Relaxed structures from a DFT study of CH3C(CH2)CH2 adsorbed on Al/Ni-terminated NiAl(110)

They can include metastable forms and reference structures, such as a clean host or a free molecule. Learned potentials proposed many of the starting structures, and made any amorphous part.

A slab (Al32C4H7Ni32), relaxed in rev-vdW-DF2 with the first 32 atoms held:
75
Lattice="9.9787 0 0 -3.3262 9.408 0 0 0 22.5" pbc="T T F"
Ni 0 0 6
Al 2.495 0 6
Ni 4.989 0 6
Al 7.484 0 6
Al -0.832 2.352 6
Ni 1.663 2.352 6
Al 4.158 2.352 6
Ni 6.652 2.352 6
Ni -1.663 4.704 6
Al 0.832 4.704 6
Ni 3.326 4.704 6
Al 5.821 4.704 6
Al -2.495 7.056 6
Ni 0 7.056 6
Al 2.495 7.056 6
Ni 4.989 7.056 6
Al 0.832 1.176 8.037
Ni 3.326 1.176 8.037
Al 5.821 1.176 8.037
Ni 8.316 1.176 8.037
Ni 0 3.528 8.037
Al 2.495 3.528 8.037
Ni 4.989 3.528 8.037
Al 7.484 3.528 8.037
Al -0.832 5.88 8.037
Ni 1.663 5.88 8.037
Al 4.158 5.88 8.037
Ni 6.653 5.88 8.037
Ni -1.663 8.232 8.037
Al 0.832 8.232 8.037
Ni 3.326 8.232 8.037
Al 5.821 8.232 8.037
Al 7.472 0.007 10.038
Ni 9.972 0.002 10.022
Ni 1.658 2.336 10.008
Al 0.823 4.707 10.032
Al -2.48 7.079 10.02
Ni 0.009 7.058 10.018
Al 2.497 7.059 10.04
Ni 4.998 7.069 10.016
Al -0.841 9.403 10.042
Ni 1.645 9.401 10.008
Al 4.167 2.369 10.101
Ni 6.657 2.404 10.135
Al 9.141 2.353 10.056
Ni 3.327 4.696 10.053
Al 5.801 4.689 10.139
Ni 8.288 4.699 10.078
Ni 6.716 6.011 11.925
Ni 3.272 1.125 11.966
Ni 8.296 1.156 11.953
Ni 0.012 3.545 11.954
Ni 1.665 5.883 11.951
Ni -1.665 8.245 11.98
Ni 3.319 8.227 11.973
Al 5.79 1.135 12.07
Al 2.43 3.505 12.092
Al -0.798 5.907 12.137
Al 4.156 5.91 12.093
Al 0.802 1.179 12.168
Ni 4.867 3.533 12.236
Al 0.829 8.224 12.167
Al 5.81 8.258 12.175
Al 7.536 3.536 12.299
C 4.539 4.255 14.202
C 7.001 3.739 14.308
C 5.595 3.325 14.37
H 4.779 5.312 14.386
H 7.161 4.8 14.547
H 3.555 3.972 14.588
H 6.016 1.211 14.729
H 4.278 1.641 14.813
H 7.681 3.096 14.883
C 5.297 1.997 15.02
H 5.411 2.128 16.113

A slab (Al32C4H7Ni32), relaxed in rev-vdW-DF2 with the first 32 atoms held:
75
Lattice="9.9787 0 0 -3.3262 9.408 0 0 0 22.5" pbc="T T F"
Ni 0 0 6
Al 2.495 0 6
Ni 4.989 0 6
Al 7.484 0 6
Al -0.832 2.352 6
Ni 1.663 2.352 6
Al 4.158 2.352 6
Ni 6.652 2.352 6
Ni -1.663 4.704 6
Al 0.832 4.704 6
Ni 3.326 4.704 6
Al 5.821 4.704 6
Al -2.495 7.056 6
Ni 0 7.056 6
Al 2.495 7.056 6
Ni 4.989 7.056 6
Al 0.832 1.176 8.037
Ni 3.326 1.176 8.037
Al 5.821 1.176 8.037
Ni 8.316 1.176 8.037
Ni 0 3.528 8.037
Al 2.495 3.528 8.037
Ni 4.989 3.528 8.037
Al 7.484 3.528 8.037
Al -0.832 5.88 8.037
Ni 1.663 5.88 8.037
Al 4.158 5.88 8.037
Ni 6.653 5.88 8.037
Ni -1.663 8.232 8.037
Al 0.832 8.232 8.037
Ni 3.326 8.232 8.037
Al 5.821 8.232 8.037
Ni 0.002 -0.001 10.013
Al 7.485 0.005 10.045
Al -0.833 2.353 10.046
Ni 1.654 2.358 10.014
Al 4.163 2.354 10.049
Ni -1.661 4.702 10.023
Al 0.83 4.705 10.046
Ni 3.327 4.703 10.013
Al 5.827 4.704 10.043
Ni 4.999 7.049 10.013
Al -2.493 7.05 10.043
Al 2.49 7.053 10.045
Al -0.831 9.402 10.049
Ni 6.642 2.336 10.062
Ni 0.012 7.072 10.062
Ni 4.987 0.001 10.152
Ni 3.307 1.19 11.925
Ni 3.354 8.212 11.919
Ni 8.327 1.174 11.959
Ni 0.005 3.525 11.972
Ni 5 3.545 11.952
Ni 1.669 5.87 11.959
Ni 6.655 5.878 11.972
Ni -1.675 8.217 11.952
Al 0.831 1.172 12.141
Al 2.499 3.53 12.141
Al 7.495 3.532 12.141
Al -0.832 5.869 12.141
Al 4.16 5.873 12.137
Al 5.828 8.232 12.137
Al 5.841 1.186 12.39
Al 0.829 8.21 12.39
C 5.535 1.138 14.581
H 4.663 1.796 14.649
C 0.773 8.513 14.581
H -0.138 9.115 14.65
C 2.007 9.166 14.828
H 3.098 7.297 14.935
H 4.133 8.764 14.936
H 6.46 1.578 14.969
H 0.669 7.494 14.969
C 3.176 8.341 15.274
H 3.184 8.334 16.379

A slab (Al32C4H7Ni32), relaxed in rev-vdW-DF2 with the first 32 atoms held:
75
Lattice="9.9787 0 0 -3.3262 9.408 0 0 0 22.5" pbc="T T F"
Ni 0 0 6
Al 2.495 0 6
Ni 4.989 0 6
Al 7.484 0 6
Al -0.832 2.352 6
Ni 1.663 2.352 6
Al 4.158 2.352 6
Ni 6.652 2.352 6
Ni -1.663 4.704 6
Al 0.832 4.704 6
Ni 3.326 4.704 6
Al 5.821 4.704 6
Al -2.495 7.056 6
Ni 0 7.056 6
Al 2.495 7.056 6
Ni 4.989 7.056 6
Al 0.832 1.176 8.037
Ni 3.326 1.176 8.037
Al 5.821 1.176 8.037
Ni 8.316 1.176 8.037
Ni 0 3.528 8.037
Al 2.495 3.528 8.037
Ni 4.989 3.528 8.037
Al 7.484 3.528 8.037
Al -0.832 5.88 8.037
Ni 1.663 5.88 8.037
Al 4.158 5.88 8.037
Ni 6.653 5.88 8.037
Ni -1.663 8.232 8.037
Al 0.832 8.232 8.037
Ni 3.326 8.232 8.037
Al 5.821 8.232 8.037
Al 7.486 0.005 10.048
Ni 9.97 0 10.027
Al 4.172 2.343 10.038
Ni 1.649 2.353 10.03
Ni 6.662 2.354 10.034
Ni 3.32 4.719 10.049
Al 5.829 4.705 10.039
Ni 4.982 7.061 10.028
Al 7.476 7.056 10.046
Al -0.834 9.403 10.035
Ni 1.667 9.401 10.03
Al -0.818 2.364 10.104
Ni -1.636 4.681 10.052
Al 0.845 4.711 10.118
Ni 0.02 7.044 10.055
Al 2.48 7.035 10.108
Ni 3.321 1.158 11.961
Ni 8.294 1.15 11.994
Al 2.555 3.461 12.036
Ni 5.003 3.537 11.966
Ni 6.637 5.87 11.98
Ni -1.667 8.246 11.969
Ni 3.349 8.275 11.973
Al 0.819 1.157 12.125
Al 7.476 3.518 12.149
Al -0.894 5.92 12.063
Al 4.172 5.891 12.116
Al 0.828 8.265 12.119
Al 5.81 1.187 12.172
Ni 0.043 3.568 12.167
Al 5.826 8.225 12.176
Ni 1.65 5.877 12.257
C 0.56 3.778 14.163
C 0.85 5.203 14.349
C 2.169 5.716 14.291
H 1.406 3.13 14.441
H 2.996 5.015 14.453
H -0.348 3.441 14.677
H -1.243 5.805 14.655
H 2.346 6.711 14.707
H -0.058 7.124 14.878
C -0.223 6.044 15.002
H -0.196 5.815 16.083

A slab (Al32C4H7Ni32), relaxed in rev-vdW-DF2 with the first 32 atoms held:
75
Lattice="9.9787 0 0 -3.3262 9.408 0 0 0 22.5" pbc="T T F"
Ni 0 0 6
Al 2.495 0 6
Ni 4.989 0 6
Al 7.484 0 6
Al -0.832 2.352 6
Ni 1.663 2.352 6
Al 4.158 2.352 6
Ni 6.652 2.352 6
Ni -1.663 4.704 6
Al 0.832 4.704 6
Ni 3.326 4.704 6
Al 5.821 4.704 6
Al -2.495 7.056 6
Ni 0 7.056 6
Al 2.495 7.056 6
Ni 4.989 7.056 6
Al 0.832 1.176 8.037
Ni 3.326 1.176 8.037
Al 5.821 1.176 8.037
Ni 8.316 1.176 8.037
Ni 0 3.528 8.037
Al 2.495 3.528 8.037
Ni 4.989 3.528 8.037
Al 7.484 3.528 8.037
Al -0.832 5.88 8.037
Ni 1.663 5.88 8.037
Al 4.158 5.88 8.037
Ni 6.653 5.88 8.037
Ni -1.663 8.232 8.037
Al 0.832 8.232 8.037
Ni 3.326 8.232 8.037
Al 5.821 8.232 8.037
Al 9.139 2.354 10.032
Ni -1.654 4.706 10.019
Al 0.834 4.706 10.04
Ni 3.335 4.716 10.015
Al 5.836 4.726 10.021
Ni -0.018 7.048 10.008
Al 2.483 7.063 10.038
Ni 4.984 7.058 10.022
Al 7.475 7.05 10.042
Ni 6.648 9.392 10.009
Al 2.505 0.016 10.1
Al 7.479 0.001 10.056
Ni 4.995 0.052 10.136
Ni 1.664 2.343 10.052
Al 4.138 2.336 10.139
Ni 6.625 2.346 10.078
Ni 5.053 3.657 11.926
Ni 8.329 1.192 11.955
Ni 0.004 3.53 11.951
Ni 1.657 5.873 11.972
Ni 6.651 5.892 11.98
Ni -1.716 8.179 11.965
Ni 3.309 8.211 11.952
Al 0.77 1.152 12.093
Al 2.495 3.556 12.092
Al 7.518 3.554 12.138
Al 0.802 8.189 12.068
Ni 3.207 1.177 12.235
Al -0.833 5.871 12.166
Al 4.147 5.904 12.175
Al 5.793 8.235 12.168
Al 5.875 1.183 12.302
C 2.881 1.877 14.211
C 5.347 1.378 14.315
C 3.944 0.956 14.377
H 3.11 2.936 14.395
H 1.899 1.583 14.594
H 5.502 2.441 14.552
H 1.054 8.25 14.72
H -0.687 8.668 14.812
H 6.031 0.738 14.887
C 0.331 9.029 15.018
H 0.447 9.154 16.111

A slab (Al32C4H7Ni32), relaxed in rev-vdW-DF2 with the first 32 atoms held:
75
Lattice="9.9787 0 0 -3.3262 9.408 0 0 0 22.5" pbc="T T F"
Ni 0 0 6
Al 2.495 0 6
Ni 4.989 0 6
Al 7.484 0 6
Al -0.832 2.352 6
Ni 1.663 2.352 6
Al 4.158 2.352 6
Ni 6.652 2.352 6
Ni -1.663 4.704 6
Al 0.832 4.704 6
Ni 3.326 4.704 6
Al 5.821 4.704 6
Al -2.495 7.056 6
Ni 0 7.056 6
Al 2.495 7.056 6
Ni 4.989 7.056 6
Al 0.832 1.176 8.037
Ni 3.326 1.176 8.037
Al 5.821 1.176 8.037
Ni 8.316 1.176 8.037
Ni 0 3.528 8.037
Al 2.495 3.528 8.037
Ni 4.989 3.528 8.037
Al 7.484 3.528 8.037
Al -0.832 5.88 8.037
Ni 1.663 5.88 8.037
Al 4.158 5.88 8.037
Ni 6.653 5.88 8.037
Ni -1.663 8.232 8.037
Al 0.832 8.232 8.037
Ni 3.326 8.232 8.037
Al 5.821 8.232 8.037
Al 2.483 0.007 10.038
Ni 4.984 0.002 10.022
Ni 6.649 2.336 10.009
Al 5.813 4.706 10.032
Al -2.492 7.058 10.04
Ni 0.009 7.068 10.015
Al 2.51 7.077 10.021
Ni 4.999 7.058 10.019
Al 4.149 9.402 10.041
Ni 6.634 9.4 10.008
Al -0.822 2.368 10.1
Ni 1.669 2.404 10.136
Al 4.152 2.353 10.057
Al 0.812 4.688 10.139
Ni 3.299 4.698 10.078
Ni 8.316 4.695 10.052
Ni 1.727 6.009 11.926
Ni 8.262 1.123 11.965
Ni 3.309 1.155 11.953
Ni 5.003 3.544 11.955
Ni 6.656 5.882 11.951
Ni -1.669 8.225 11.972
Ni 3.325 8.244 11.98
Al 0.802 1.133 12.069
Al 7.422 3.504 12.094
Al -0.832 5.908 12.092
Al 4.192 5.906 12.137
Al 5.793 1.179 12.168
Ni -0.119 3.528 12.236
Al 5.819 8.223 12.166
Al 0.821 8.256 12.175
Al 2.549 3.534 12.302
C -0.446 4.227 14.212
C 2.021 3.735 14.315
C 0.62 3.309 14.378
H -0.22 5.286 14.396
H 2.173 4.799 14.549
H 8.551 3.929 14.595
H 1.064 1.197 14.72
H 9.3 1.609 14.814
H 2.708 3.099 14.889
C 0.338 1.973 15.02
H 0.454 2.098 16.113
